Relaxed structures from a DFT study of these cases:
- a 2-atom Ir cluster on α-cristobalite SiO2(101) with 4.9 F per nm²
- a single Ir adatom on α-cristobalite SiO2(101) with 4.9 F per nm²
- a 3-atom Ir cluster on α-cristobalite SiO2(101) with 4.9 F per nm²
- a 4-atom Ir cluster on α-cristobalite SiO2(101) with 4.9 F per nm²
- a 5-atom Ir cluster on α-cristobalite SiO2(101) with 4.9 F per nm²
- a 6-atom Ir cluster on α-cristobalite SiO2(101) with 4.9 F per nm²

They can include metastable forms and reference structures, such as a clean host or a free molecule. Learned potentials proposed many of the starting structures, and made any amorphous part.

A slab (F8H8Ir2O56Si32, net moment 4 μB), relaxed in r2SCAN+rVV10 with the first 40 atoms held:
106
Lattice="12.8567 0 0 -2.0524 12.6918 0 0 0 26.7" pbc="T T F"
H 7.08 2.814 2
H 3.353 5.987 2
H -0.375 9.16 2
H 8.755 12.333 2
H 1.73 0.184 2.474
H 10.859 3.357 2.474
H 7.132 6.53 2.474
H 3.405 9.703 2.474
O 5.86 1.102 3.332
O 2.133 4.275 3.332
O 11.262 7.448 3.332
O 7.535 10.621 3.332
Si 6.589 2.542 3.355
Si 2.862 5.715 3.355
Si -0.866 8.888 3.355
Si 8.264 12.061 3.355
Si 2.254 0.294 3.843
O 9.267 0.518 3.774
Si 11.383 3.467 3.843
O 5.539 3.691 3.774
Si 7.656 6.64 3.843
O 1.812 6.864 3.774
Si 3.929 9.813 3.843
O 10.941 10.037 3.774
O 0 2.816 3.898
O 9.129 5.989 3.898
O 5.402 9.162 3.898
O 1.675 12.335 3.898
Si 5.232 0.017 4.345
O 2.383 1.84 4.29
Si 1.505 3.19 4.345
O 11.512 5.013 4.29
Si 10.634 6.363 4.345
O 7.785 8.186 4.29
Si 6.907 9.536 4.345
O 4.058 11.359 4.29
O 7.806 2.578 4.414
O 4.078 5.75 4.414
O 0.351 8.923 4.414
O 9.48 12.096 4.414
Si 9.103 1.719 4.845
Si 5.377 4.893 4.847
Si 1.648 8.065 4.845
Si 10.778 11.237 4.846
O 10.409 2.669 4.867
O 6.679 5.849 4.863
O 2.952 9.02 4.864
O -0.775 12.192 4.865
O 5.258 0.648 5.833
O 1.529 3.808 5.838
O 10.675 7.017 5.822
O 6.96 10.156 5.833
O 8.897 1.133 6.341
O 5.179 4.307 6.333
O 1.446 7.474 6.33
O 10.566 10.648 6.332
O 9.347 5.299 7.244
Si 4.674 0.39 7.314
O 0.203 2.132 7.344
Si 0.966 3.559 7.329
Si 10.092 6.73 7.299
O 5.567 8.535 7.344
Si 6.383 9.928 7.319
O 1.85 11.663 7.305
O 3.667 1.578 7.72
O -0.066 4.735 7.717
O 9.049 7.893 7.707
O 5.412 11.169 7.663
Si 9.513 1.34 7.817
Si 5.779 4.498 7.826
Si 2.035 7.649 7.826
Si -1.694 10.804 7.826
O 10.953 0.636 7.942
O 7.254 3.852 7.901
O 3.502 6.986 7.922
O -0.227 10.14 7.906
O 9.675 2.894 8.2
O 5.92 6.063 8.206
O 2.188 9.211 8.216
O -1.551 12.361 8.235
Si 12.476 1.007 8.335
Si 8.764 4.227 8.308
Si 5.01 7.381 8.322
Si 1.281 10.534 8.304
O 5.874 0.388 8.394
O 2.173 3.597 8.398
O 11.288 6.76 8.381
O 7.576 9.932 8.402
Si 3.498 2.773 8.799
O 4.775 3.745 8.831
Si -0.251 5.93 8.789
O 1.034 6.896 8.835
Si 8.886 9.077 8.792
O 10.176 10.035 8.836
Si 5.147 12.278 8.799
O 8.483 0.615 8.879
F 8.907 4.917 9.711
F 12.529 1.557 9.805
F 5.065 7.919 9.797
F 1.338 11.099 9.769
F 3.302 2.167 10.229
F -0.446 5.327 10.22
F 8.687 8.469 10.22
F 5.006 11.547 10.176
Ir 7.808 1.939 10.649
Ir 6.743 3.218 12.091

A slab (F8H8Ir2O56Si32), relaxed in r2SCAN+rVV10 with the first 40 atoms held:
106
Lattice="12.8567 0 0 -2.0524 12.6918 0 0 0 26.7" pbc="T T F"
H 7.08 2.814 2
H 3.353 5.987 2
H -0.375 9.16 2
H 8.755 12.333 2
H 1.73 0.184 2.474
H 10.859 3.357 2.474
H 7.132 6.53 2.474
H 3.405 9.703 2.474
O 5.86 1.102 3.332
O 2.133 4.275 3.332
O 11.262 7.448 3.332
O 7.535 10.621 3.332
Si 6.589 2.542 3.355
Si 2.862 5.715 3.355
Si -0.866 8.888 3.355
Si 8.264 12.061 3.355
Si 2.254 0.294 3.843
O 9.267 0.518 3.774
Si 11.383 3.467 3.843
O 5.539 3.691 3.774
Si 7.656 6.64 3.843
O 1.812 6.864 3.774
Si 3.929 9.813 3.843
O 10.941 10.037 3.774
O 0 2.816 3.898
O 9.129 5.989 3.898
O 5.402 9.162 3.898
O 1.675 12.335 3.898
Si 5.232 0.017 4.345
O 2.383 1.84 4.29
Si 1.505 3.19 4.345
O 11.512 5.013 4.29
Si 10.634 6.363 4.345
O 7.785 8.186 4.29
Si 6.907 9.536 4.345
O 4.058 11.359 4.29
O 7.806 2.578 4.414
O 4.078 5.75 4.414
O 0.351 8.923 4.414
O 9.48 12.096 4.414
Si 9.104 1.721 4.84
Si 5.377 4.892 4.844
Si 1.649 8.066 4.844
Si 10.778 11.236 4.85
O 10.403 2.68 4.869
O 6.682 5.846 4.867
O 2.955 9.019 4.865
O -0.773 12.188 4.861
O 5.271 0.656 5.829
O 1.516 3.81 5.838
O 10.665 6.987 5.836
O 6.943 10.171 5.83
O 8.877 1.155 6.333
O 5.198 4.292 6.334
O 1.46 7.471 6.331
O 10.583 10.613 6.32
Si 4.726 0.379 7.322
Si 0.98 3.534 7.341
O 9.399 5.282 7.348
Si 10.136 6.735 7.333
O 5.684 8.436 7.311
Si 6.403 9.883 7.322
O 1.932 11.639 7.317
O 0.243 2.111 7.375
O 11.037 0.529 7.726
O 3.688 1.537 7.742
O 5.338 11.02 7.739
Si 9.576 1.176 7.787
Si 5.791 4.446 7.828
O -0.037 4.727 7.756
Si 2.085 7.643 7.813
O 9.078 7.873 7.75
Si -1.653 10.824 7.804
O 7.276 3.787 7.915
O 3.554 6.974 7.879
O -0.186 10.136 7.869
O 5.951 5.996 8.245
O 2.23 9.197 8.217
O -1.496 12.372 8.173
O 9.691 2.786 8.254
Si 8.779 4.154 8.291
Si 5.061 7.337 8.306
Si 1.315 10.52 8.297
O 5.957 0.418 8.368
Si 12.47 1.017 8.438
O 2.23 3.618 8.367
O 11.349 6.773 8.389
O 7.618 9.938 8.379
O 8.572 0.456 8.814
Si 3.506 2.742 8.798
O 4.826 3.668 8.847
Si -0.19 5.94 8.805
O 1.107 6.884 8.839
Si 8.929 9.101 8.798
O 10.229 10.038 8.827
Si 5.19 12.236 8.79
F 8.949 4.591 9.804
F 5.102 7.905 9.77
F 1.349 11.079 9.766
Ir 11.066 2.614 9.967
F 3.283 2.164 10.237
F 8.717 8.512 10.235
F 4.977 11.673 10.234
F -0.404 5.407 10.266
Ir -0.086 1.408 10.686
F 1.04 0.834 12.052

A slab (F8H8Ir2O56Si32, net moment 4 μB), relaxed in PBEsol with the first 40 atoms held:
106
Lattice="12.8567 0 0 -2.0524 12.6918 0 0 0 26.7" pbc="T T F"
H 7.08 2.814 2
H 3.353 5.987 2
H -0.375 9.16 2
H 8.755 12.333 2
H 1.73 0.184 2.474
H 10.859 3.357 2.474
H 7.132 6.53 2.474
H 3.405 9.703 2.474
O 5.86 1.102 3.332
O 2.133 4.275 3.332
O 11.262 7.448 3.332
O 7.535 10.621 3.332
Si 6.589 2.542 3.355
Si 2.862 5.715 3.355
Si -0.866 8.888 3.355
Si 8.264 12.061 3.355
Si 2.254 0.294 3.843
O 9.267 0.518 3.774
Si 11.383 3.467 3.843
O 5.539 3.691 3.774
Si 7.656 6.64 3.843
O 1.812 6.864 3.774
Si 3.929 9.813 3.843
O 10.941 10.037 3.774
O 0 2.816 3.898
O 9.129 5.989 3.898
O 5.402 9.162 3.898
O 1.675 12.335 3.898
Si 5.232 0.017 4.345
O 2.383 1.84 4.29
Si 1.505 3.19 4.345
O 11.512 5.013 4.29
Si 10.634 6.363 4.345
O 7.785 8.186 4.29
Si 6.907 9.536 4.345
O 4.058 11.359 4.29
O 7.806 2.578 4.414
O 4.078 5.75 4.414
O 0.351 8.923 4.414
O 9.48 12.096 4.414
Si 9.106 1.719 4.849
O 10.41 2.678 4.883
Si 5.381 4.892 4.856
O 6.686 5.852 4.882
Si 1.652 8.064 4.859
O 2.96 9.023 4.882
Si 10.781 11.237 4.862
O -0.765 12.191 4.88
O 5.268 0.65 5.844
O 10.672 6.999 5.84
O 6.948 10.167 5.843
O 1.519 3.77 5.862
O 8.88 1.122 6.342
O 5.195 4.303 6.353
O 1.466 7.482 6.361
O 10.591 10.635 6.352
Si 4.748 0.427 7.36
Si 0.995 3.57 7.389
O 9.394 5.33 7.392
Si 10.143 6.763 7.351
O 5.654 8.497 7.39
Si 6.428 9.914 7.352
O 1.963 11.683 7.431
O 0.172 2.198 7.529
O 11.088 0.6 7.728
O 0.003 4.808 7.74
Si 9.65 1.302 7.761
O 3.721 1.594 7.789
Si 5.835 4.481 7.837
O 9.089 7.928 7.75
Si -1.633 10.838 7.839
O 5.384 11.093 7.762
O 7.302 3.793 7.902
O 3.558 6.97 7.927
Si 2.093 7.662 7.851
O -0.16 10.147 7.894
O 9.745 2.858 8.195
O 6.001 6.042 8.241
O -1.457 12.382 8.25
Si 8.812 4.167 8.342
O 2.272 9.223 8.251
O 6.012 0.504 8.392
O 2.26 3.674 8.406
O 11.362 6.84 8.415
Si 5.066 7.351 8.364
O 7.641 9.991 8.419
Si 1.332 10.532 8.371
Si 12.514 1.005 8.541
Si -0.187 5.981 8.83
Si 8.95 9.127 8.831
Si 5.249 12.325 8.784
O 8.655 0.55 8.861
Si 3.546 2.808 8.852
O 4.864 3.746 8.892
O 1.109 6.942 8.912
O 10.259 10.061 8.887
F 8.841 4.645 9.848
F 0.805 1.628 9.9
F 5.098 7.874 9.855
F 1.341 11.028 9.872
F 3.397 2.249 10.317
F -0.416 5.375 10.269
F 8.719 8.538 10.275
F 5.119 11.824 10.289
Ir 11.8 1.184 10.74
Ir 9.719 0.364 10.995

A slab (F8H8Ir2O56Si32, net moment 4 μB), relaxed in rev-vdW-DF2 with the first 40 atoms held:
106
Lattice="12.8567 0 0 -2.0524 12.6918 0 0 0 26.7" pbc="T T F"
H 7.08 2.814 2
H 3.353 5.987 2
H -0.375 9.16 2
H 8.755 12.333 2
H 1.73 0.184 2.474
H 10.859 3.357 2.474
H 7.132 6.53 2.474
H 3.405 9.703 2.474
O 5.86 1.102 3.332
O 2.133 4.275 3.332
O 11.262 7.448 3.332
O 7.535 10.621 3.332
Si 6.589 2.542 3.355
Si 2.862 5.715 3.355
Si -0.866 8.888 3.355
Si 8.264 12.061 3.355
Si 2.254 0.294 3.843
O 9.267 0.518 3.774
Si 11.383 3.467 3.843
O 5.539 3.691 3.774
Si 7.656 6.64 3.843
O 1.812 6.864 3.774
Si 3.929 9.813 3.843
O 10.941 10.037 3.774
O 0 2.816 3.898
O 9.129 5.989 3.898
O 5.402 9.162 3.898
O 1.675 12.335 3.898
Si 5.232 0.017 4.345
O 2.383 1.84 4.29
Si 1.505 3.19 4.345
O 11.512 5.013 4.29
Si 10.634 6.363 4.345
O 7.785 8.186 4.29
Si 6.907 9.536 4.345
O 4.058 11.359 4.29
O 7.806 2.578 4.414
O 4.078 5.75 4.414
O 0.351 8.923 4.414
O 9.48 12.096 4.414
Si 9.104 1.716 4.856
O 10.411 2.677 4.893
Si 5.379 4.889 4.861
O 6.687 5.851 4.891
Si 1.65 8.061 4.866
O 2.961 9.022 4.891
Si 10.779 11.234 4.868
O -0.764 12.19 4.89
O 5.264 0.665 5.842
O 10.673 7.012 5.84
O 6.951 10.182 5.841
O 1.521 3.782 5.862
O 8.871 1.101 6.343
O 5.185 4.286 6.354
O 1.457 7.464 6.364
O 10.579 10.614 6.354
Si 10.126 6.754 7.344
O 5.644 8.48 7.346
Si 6.404 9.911 7.34
Si 4.723 0.423 7.352
Si 0.981 3.564 7.384
O 9.397 5.302 7.355
O 1.944 11.666 7.39
O 0.167 2.175 7.497
O 11.075 0.563 7.747
O -0.032 4.789 7.741
O 9.052 7.904 7.749
O 5.345 11.08 7.75
Si 9.633 1.267 7.771
O 3.682 1.581 7.786
Si 5.835 4.458 7.837
Si -1.641 10.805 7.844
O 7.303 3.763 7.896
O 3.557 6.94 7.929
Si 2.09 7.638 7.856
O -0.166 10.107 7.896
O 9.75 2.829 8.2
O 6.011 6.026 8.233
O 2.277 9.205 8.249
Si 8.819 4.145 8.324
Si 5.071 7.337 8.341
O -1.451 12.352 8.251
O 5.979 0.495 8.4
O 2.24 3.673 8.417
O 11.336 6.831 8.425
O 7.608 9.979 8.426
Si 1.331 10.517 8.352
Si 12.522 0.983 8.524
Si -0.211 5.966 8.836
Si 8.917 9.107 8.834
Si 5.216 12.306 8.79
O 8.631 0.52 8.867
Si 3.527 2.798 8.858
O 4.855 3.728 8.891
O 1.095 6.919 8.915
O 10.237 10.034 8.889
F 8.855 4.656 9.827
F 5.118 7.891 9.829
F 1.348 11.044 9.849
F 0.842 1.633 9.872
F 3.392 2.233 10.328
F -0.44 5.347 10.277
F 8.684 8.511 10.281
F 5.066 11.774 10.286
Ir 11.845 1.188 10.757
Ir 9.774 0.326 11.084

A slab (F8H8Ir2O56Si32, net moment 4 μB), relaxed in PBEsol with the first 40 atoms held:
106
Lattice="12.8567 0 0 -2.0524 12.6918 0 0 0 26.7" pbc="T T F"
H 7.08 2.814 2
H 3.353 5.987 2
H -0.375 9.16 2
H 8.755 12.333 2
H 1.73 0.184 2.474
H 10.859 3.357 2.474
H 7.132 6.53 2.474
H 3.405 9.703 2.474
O 5.86 1.102 3.332
O 2.133 4.275 3.332
O 11.262 7.448 3.332
O 7.535 10.621 3.332
Si 6.589 2.542 3.355
Si 2.862 5.715 3.355
Si -0.866 8.888 3.355
Si 8.264 12.061 3.355
Si 2.254 0.294 3.843
O 9.267 0.518 3.774
Si 11.383 3.467 3.843
O 5.539 3.691 3.774
Si 7.656 6.64 3.843
O 1.812 6.864 3.774
Si 3.929 9.813 3.843
O 10.941 10.037 3.774
O 0 2.816 3.898
O 9.129 5.989 3.898
O 5.402 9.162 3.898
O 1.675 12.335 3.898
Si 5.232 0.017 4.345
O 2.383 1.84 4.29
Si 1.505 3.19 4.345
O 11.512 5.013 4.29
Si 10.634 6.363 4.345
O 7.785 8.186 4.29
Si 6.907 9.536 4.345
O 4.058 11.359 4.29
O 7.806 2.578 4.414
O 4.078 5.75 4.414
O 0.351 8.923 4.414
O 9.48 12.096 4.414
Si 9.106 1.717 4.859
O 10.413 2.676 4.883
Si 5.38 4.891 4.861
O 6.689 5.847 4.881
Si 1.649 8.063 4.86
O 2.959 9.017 4.886
Si 10.78 11.236 4.859
O -0.768 12.193 4.882
O 5.264 0.638 5.845
O 1.541 3.818 5.842
O 10.657 6.996 5.839
O 6.956 10.184 5.834
O 8.906 1.128 6.354
O 5.183 4.315 6.362
O 1.427 7.489 6.37
O 10.578 10.647 6.356
Si 1.034 3.516 7.35
O 5.77 8.391 7.3
Si 6.438 9.864 7.336
Si 4.742 0.349 7.353
O 0.283 2.083 7.357
O 9.515 5.258 7.442
Si 10.186 6.726 7.362
O 1.967 11.588 7.357
Si 9.538 1.249 7.847
O 3.678 1.484 7.79
O -0.028 4.666 7.783
O 3.609 7.005 7.784
Si 2.126 7.632 7.83
O 9.115 7.847 7.815
Si -1.644 10.791 7.847
O 5.349 10.979 7.781
O 11.017 0.587 7.882
O 7.324 3.811 7.853
Si 5.828 4.437 7.852
O -0.173 10.116 7.888
O 9.691 2.793 8.315
O 5.96 5.978 8.334
O 11.481 6.851 8.338
Si 5.098 7.339 8.338
O 2.213 9.159 8.337
O -1.481 12.34 8.291
O 5.978 0.397 8.398
Si 12.513 0.975 8.353
O 2.269 3.579 8.389
Si 8.812 4.144 8.381
O 7.662 9.948 8.394
Si 1.32 10.507 8.365
Si -0.183 5.884 8.826
Si 5.208 12.206 8.833
O 8.582 0.44 8.867
Si 3.554 2.708 8.855
O 4.904 3.588 8.864
O 1.217 6.754 8.902
Si 8.943 9.08 8.855
O 10.258 10.014 8.892
F 12.509 1.54 9.826
F 5.127 8.019 9.76
F 1.315 11.083 9.833
F 8.782 4.673 9.868
F 3.317 2.122 10.294
F -0.51 5.368 10.275
F 8.707 8.525 10.309
F 4.981 11.648 10.287
Ir 2.561 6.033 10.616
Ir 3.914 5.344 12.213

A slab (F8H8Ir2O56Si32, net moment 4 μB), relaxed in rev-vdW-DF2 with the first 40 atoms held:
106
Lattice="12.8567 0 0 -2.0524 12.6918 0 0 0 26.7" pbc="T T F"
H 7.08 2.814 2
H 3.353 5.987 2
H -0.375 9.16 2
H 8.755 12.333 2
H 1.73 0.184 2.474
H 10.859 3.357 2.474
H 7.132 6.53 2.474
H 3.405 9.703 2.474
O 5.86 1.102 3.332
O 2.133 4.275 3.332
O 11.262 7.448 3.332
O 7.535 10.621 3.332
Si 6.589 2.542 3.355
Si 2.862 5.715 3.355
Si -0.866 8.888 3.355
Si 8.264 12.061 3.355
Si 2.254 0.294 3.843
O 9.267 0.518 3.774
Si 11.383 3.467 3.843
O 5.539 3.691 3.774
Si 7.656 6.64 3.843
O 1.812 6.864 3.774
Si 3.929 9.813 3.843
O 10.941 10.037 3.774
O 0 2.816 3.898
O 9.129 5.989 3.898
O 5.402 9.162 3.898
O 1.675 12.335 3.898
Si 5.232 0.017 4.345
O 2.383 1.84 4.29
Si 1.505 3.19 4.345
O 11.512 5.013 4.29
Si 10.634 6.363 4.345
O 7.785 8.186 4.29
Si 6.907 9.536 4.345
O 4.058 11.359 4.29
O 7.806 2.578 4.414
O 4.078 5.75 4.414
O 0.351 8.923 4.414
O 9.48 12.096 4.414
Si 9.104 1.714 4.865
O 10.415 2.676 4.893
Si 5.378 4.888 4.867
O 6.69 5.846 4.891
Si 1.647 8.059 4.867
O 2.961 9.016 4.895
Si 10.778 11.233 4.866
O -0.766 12.192 4.892
O 5.265 0.649 5.845
O 1.543 3.831 5.841
O 10.657 7.01 5.837
O 6.958 10.198 5.832
O 8.895 1.11 6.357
O 5.17 4.295 6.363
O 1.417 7.467 6.372
O 10.568 10.629 6.359
Si 4.723 0.345 7.346
O 0.273 2.073 7.325
Si 1.015 3.516 7.342
O 5.757 8.383 7.265
Si 6.419 9.866 7.327
O 1.958 11.574 7.329
O 9.494 5.247 7.404
Si 10.161 6.725 7.353
O 3.645 1.474 7.779
O -0.059 4.662 7.773
O 3.603 6.97 7.795
Si 2.118 7.605 7.835
O 9.079 7.841 7.805
O 5.317 10.974 7.77
O 11.014 0.559 7.883
Si 9.534 1.229 7.851
O 7.316 3.775 7.856
Si 5.821 4.414 7.854
O -0.175 10.086 7.89
Si -1.648 10.769 7.851
Si 12.516 0.963 8.335
O 9.699 2.78 8.308
O 5.97 5.964 8.321
Si 5.104 7.326 8.313
O 2.223 9.141 8.328
Si 1.325 10.488 8.35
O -1.473 12.325 8.283
O 5.95 0.395 8.408
O 2.24 3.577 8.399
Si 8.811 4.131 8.362
O 11.446 6.845 8.351
O 7.633 9.946 8.403
Si -0.208 5.879 8.825
Si 5.183 12.197 8.836
O 8.566 0.427 8.871
Si 3.527 2.696 8.854
O 4.881 3.577 8.868
O 1.199 6.739 8.912
Si 8.916 9.071 8.858
O 10.241 9.998 8.895
F 5.139 8.02 9.735
F 12.523 1.551 9.807
F 8.788 4.684 9.847
F 1.329 11.086 9.816
F 3.288 2.1 10.294
F -0.524 5.341 10.274
F 8.679 8.501 10.311
F 4.955 11.621 10.289
Ir 2.573 6.04 10.727
Ir 4.016 5.372 12.274

A slab (F8H8Ir3O56Si32, net moment 1 μB), relaxed in r2SCAN+rVV10 with the first 40 atoms held:
107
Lattice="12.8567 0 0 -2.0524 12.6918 0 0 0 26.7" pbc="T T F"
H 7.08 2.814 2
H 3.353 5.987 2
H -0.375 9.16 2
H 8.755 12.333 2
H 1.73 0.184 2.474
H 10.859 3.357 2.474
H 7.132 6.53 2.474
H 3.405 9.703 2.474
O 5.86 1.102 3.332
O 2.133 4.275 3.332
O 11.262 7.448 3.332
O 7.535 10.621 3.332
Si 6.589 2.542 3.355
Si 2.862 5.715 3.355
Si -0.866 8.888 3.355
Si 8.264 12.061 3.355
Si 2.254 0.294 3.843
O 9.267 0.518 3.774
Si 11.383 3.467 3.843
O 5.539 3.691 3.774
Si 7.656 6.64 3.843
O 1.812 6.864 3.774
Si 3.929 9.813 3.843
O 10.941 10.037 3.774
O 0 2.816 3.898
O 9.129 5.989 3.898
O 5.402 9.162 3.898
O 1.675 12.335 3.898
Si 5.232 0.017 4.345
O 2.383 1.84 4.29
Si 1.505 3.19 4.345
O 11.512 5.013 4.29
Si 10.634 6.363 4.345
O 7.785 8.186 4.29
Si 6.907 9.536 4.345
O 4.058 11.359 4.29
O 7.806 2.578 4.414
O 4.078 5.75 4.414
O 0.351 8.923 4.414
O 9.48 12.096 4.414
Si 9.105 1.719 4.847
Si 5.377 4.892 4.845
Si 1.649 8.065 4.845
Si 10.778 11.237 4.845
O 10.409 2.673 4.864
O 6.68 5.847 4.866
O 2.953 9.019 4.866
O -0.775 12.192 4.866
O 5.253 0.645 5.835
O 1.537 3.81 5.839
O 10.671 7.003 5.828
O 6.937 10.164 5.832
O 8.912 1.127 6.333
O 5.175 4.302 6.332
O 1.443 7.47 6.33
O 10.57 10.644 6.329
Si 4.69 0.36 7.318
O 0.224 2.106 7.324
Si 0.969 3.539 7.323
O 9.361 5.275 7.264
Si 10.096 6.713 7.308
O 5.614 8.461 7.304
Si 6.364 9.893 7.316
O 1.87 11.63 7.3
O 3.654 1.53 7.735
O -0.07 4.702 7.727
O 9.051 7.869 7.722
O 5.319 11.05 7.714
Si 9.495 1.282 7.835
Si 5.784 4.468 7.822
Si 2.042 7.626 7.824
Si -1.69 10.788 7.824
O 10.969 0.625 7.932
O 7.25 3.808 7.905
O 3.51 6.962 7.905
O -0.222 10.124 7.906
O 9.646 2.841 8.235
O 5.921 6.02 8.237
O 2.186 9.181 8.237
O -1.538 12.343 8.243
Si 12.484 0.988 8.316
Si 8.765 4.184 8.295
Si 5.021 7.35 8.306
Si 1.288 10.512 8.303
O 5.888 0.376 8.392
O 2.173 3.567 8.402
O 11.299 6.74 8.385
O 7.571 9.916 8.387
O 8.507 0.487 8.816
Si 3.498 2.742 8.783
O 4.782 3.703 8.83
Si -0.245 5.904 8.792
O 1.05 6.857 8.832
Si 8.879 9.069 8.791
O 10.175 10.023 8.832
Si 5.154 12.239 8.803
F 8.846 4.842 9.722
F 12.566 1.555 9.79
F 5.063 7.923 9.769
F 1.335 11.091 9.765
F 3.326 2.164 10.244
F -0.441 5.304 10.227
F 8.679 8.474 10.226
F 4.968 11.596 10.218
Ir 5.934 1.952 11.45
Ir 8.059 2.438 11.635
Ir 10.213 1.932 11.739

A slab (F8H8Ir3O56Si32, net moment 1 μB), relaxed in r2SCAN+rVV10 with the first 40 atoms held:
107
Lattice="12.8567 0 0 -2.0524 12.6918 0 0 0 26.7" pbc="T T F"
H 7.08 2.814 2
H 3.353 5.987 2
H -0.375 9.16 2
H 8.755 12.333 2
H 1.73 0.184 2.474
H 10.859 3.357 2.474
H 7.132 6.53 2.474
H 3.405 9.703 2.474
O 5.86 1.102 3.332
O 2.133 4.275 3.332
O 11.262 7.448 3.332
O 7.535 10.621 3.332
Si 6.589 2.542 3.355
Si 2.862 5.715 3.355
Si -0.866 8.888 3.355
Si 8.264 12.061 3.355
Si 2.254 0.294 3.843
O 9.267 0.518 3.774
Si 11.383 3.467 3.843
O 5.539 3.691 3.774
Si 7.656 6.64 3.843
O 1.812 6.864 3.774
Si 3.929 9.813 3.843
O 10.941 10.037 3.774
O 0 2.816 3.898
O 9.129 5.989 3.898
O 5.402 9.162 3.898
O 1.675 12.335 3.898
Si 5.232 0.017 4.345
O 2.383 1.84 4.29
Si 1.505 3.19 4.345
O 11.512 5.013 4.29
Si 10.634 6.363 4.345
O 7.785 8.186 4.29
Si 6.907 9.536 4.345
O 4.058 11.359 4.29
O 7.806 2.578 4.414
O 4.078 5.75 4.414
O 0.351 8.923 4.414
O 9.48 12.096 4.414
Si 9.103 1.719 4.845
Si 5.376 4.891 4.844
Si 1.651 8.065 4.847
Si 10.779 11.239 4.844
O 10.408 2.673 4.866
O 6.68 5.846 4.866
O 2.954 9.02 4.864
O -0.774 12.193 4.865
O 5.265 0.652 5.831
O 1.531 3.819 5.833
O 10.657 6.989 5.836
O 6.944 10.159 5.838
O 8.897 1.123 6.33
O 5.167 4.295 6.328
O 1.465 7.468 6.332
O 10.572 10.649 6.329
Si 4.691 0.363 7.312
O 0.213 2.112 7.305
Si 0.962 3.545 7.317
O 9.338 5.279 7.308
Si 10.096 6.706 7.321
O 5.625 8.446 7.3
Si 6.369 9.88 7.317
O 1.897 11.62 7.277
O 3.65 1.524 7.725
O -0.087 4.698 7.724
O 9.055 7.871 7.735
O 5.326 11.039 7.723
Si 9.496 1.274 7.824
Si 5.769 4.44 7.821
Si 2.047 7.629 7.835
Si -1.676 10.811 7.819
O 10.965 0.613 7.903
O 7.237 3.776 7.898
O 3.521 6.975 7.942
O -0.213 10.146 7.894
O 9.64 2.828 8.243
O 5.923 5.995 8.235
O 2.185 9.187 8.233
O -1.534 12.363 8.236
Si 12.475 1.001 8.306
Si 8.745 4.161 8.306
Si 5.04 7.334 8.307
Si 1.297 10.525 8.302
O 5.896 0.389 8.387
O 2.171 3.571 8.385
O 11.296 6.733 8.394
O 7.562 9.898 8.407
O 8.505 0.499 8.83
Si 3.479 2.725 8.792
O 4.777 3.675 8.83
Si -0.246 5.896 8.801
O 1.061 6.826 8.814
Si 8.894 9.08 8.787
O 10.168 10.056 8.821
Si 5.155 12.242 8.789
F 1.365 11.162 9.736
F 12.515 1.573 9.769
F 8.784 4.739 9.768
F 5.155 7.913 9.774
F 3.279 2.133 10.227
F -0.443 5.279 10.226
F 8.743 8.504 10.245
F 4.96 11.638 10.224
Ir -1.194 8.862 11.383
Ir 0.897 8.326 11.734
Ir 3.07 8.726 11.751

A slab (F8H8Ir3O56Si32, net moment 1 μB), relaxed in r2SCAN+rVV10 with the first 40 atoms held:
107
Lattice="12.8567 0 0 -2.0524 12.6918 0 0 0 26.7" pbc="T T F"
H 7.08 2.814 2
H 3.353 5.987 2
H -0.375 9.16 2
H 8.755 12.333 2
H 1.73 0.184 2.474
H 10.859 3.357 2.474
H 7.132 6.53 2.474
H 3.405 9.703 2.474
O 5.86 1.102 3.332
O 2.133 4.275 3.332
O 11.262 7.448 3.332
O 7.535 10.621 3.332
Si 6.589 2.542 3.355
Si 2.862 5.715 3.355
Si -0.866 8.888 3.355
Si 8.264 12.061 3.355
Si 2.254 0.294 3.843
O 9.267 0.518 3.774
Si 11.383 3.467 3.843
O 5.539 3.691 3.774
Si 7.656 6.64 3.843
O 1.812 6.864 3.774
Si 3.929 9.813 3.843
O 10.941 10.037 3.774
O 0 2.816 3.898
O 9.129 5.989 3.898
O 5.402 9.162 3.898
O 1.675 12.335 3.898
Si 5.232 0.017 4.345
O 2.383 1.84 4.29
Si 1.505 3.19 4.345
O 11.512 5.013 4.29
Si 10.634 6.363 4.345
O 7.785 8.186 4.29
Si 6.907 9.536 4.345
O 4.058 11.359 4.29
O 7.806 2.578 4.414
O 4.078 5.75 4.414
O 0.351 8.923 4.414
O 9.48 12.096 4.414
Si 9.104 1.719 4.845
Si 5.378 4.891 4.847
Si 1.649 8.064 4.846
Si 10.778 11.237 4.846
O 10.409 2.673 4.867
O 6.679 5.85 4.865
O 2.953 9.02 4.867
O -0.774 12.192 4.867
O 5.257 0.647 5.833
O 1.534 3.821 5.833
O 10.667 6.999 5.83
O 6.926 10.17 5.834
O 8.899 1.124 6.329
O 5.198 4.288 6.33
O 1.45 7.469 6.332
O 10.575 10.641 6.331
Si 4.699 0.373 7.322
O 0.245 2.104 7.316
Si 0.977 3.544 7.322
O 9.372 5.267 7.284
Si 10.104 6.707 7.314
O 5.617 8.466 7.314
Si 6.371 9.896 7.324
O 1.907 11.628 7.321
O 3.652 1.527 7.734
O -0.072 4.7 7.729
O 9.053 7.86 7.729
Si 9.524 1.276 7.813
Si 5.798 4.452 7.826
Si 2.05 7.622 7.826
Si -1.674 10.789 7.822
O 5.326 11.046 7.754
O 10.992 0.611 7.869
O 7.269 3.801 7.922
O 3.52 6.96 7.909
O -0.203 10.128 7.892
O 9.669 2.826 8.233
O 5.936 6.017 8.205
O 2.2 9.177 8.239
O -1.523 12.342 8.239
Si 12.495 0.987 8.304
Si 8.787 4.168 8.313
Si 5.032 7.338 8.3
Si 1.304 10.51 8.31
O 5.919 0.416 8.377
O 2.186 3.586 8.387
O 11.313 6.75 8.383
O 7.589 9.92 8.382
O 8.556 0.48 8.823
Si 3.491 2.736 8.795
O 4.785 3.687 8.812
Si -0.238 5.902 8.795
O 1.06 6.851 8.833
Si 8.893 9.067 8.788
O 10.195 10.011 8.829
Si 5.174 12.273 8.796
F 12.522 1.551 9.77
F 8.913 4.78 9.754
F 5.096 7.902 9.776
F 1.342 11.075 9.777
F 3.285 2.15 10.232
F -0.442 5.311 10.231
F 8.675 8.48 10.227
F 4.973 11.694 10.251
Ir 6.286 3.588 11.589
Ir 7.104 1.567 11.699
Ir 6.231 5.793 11.772
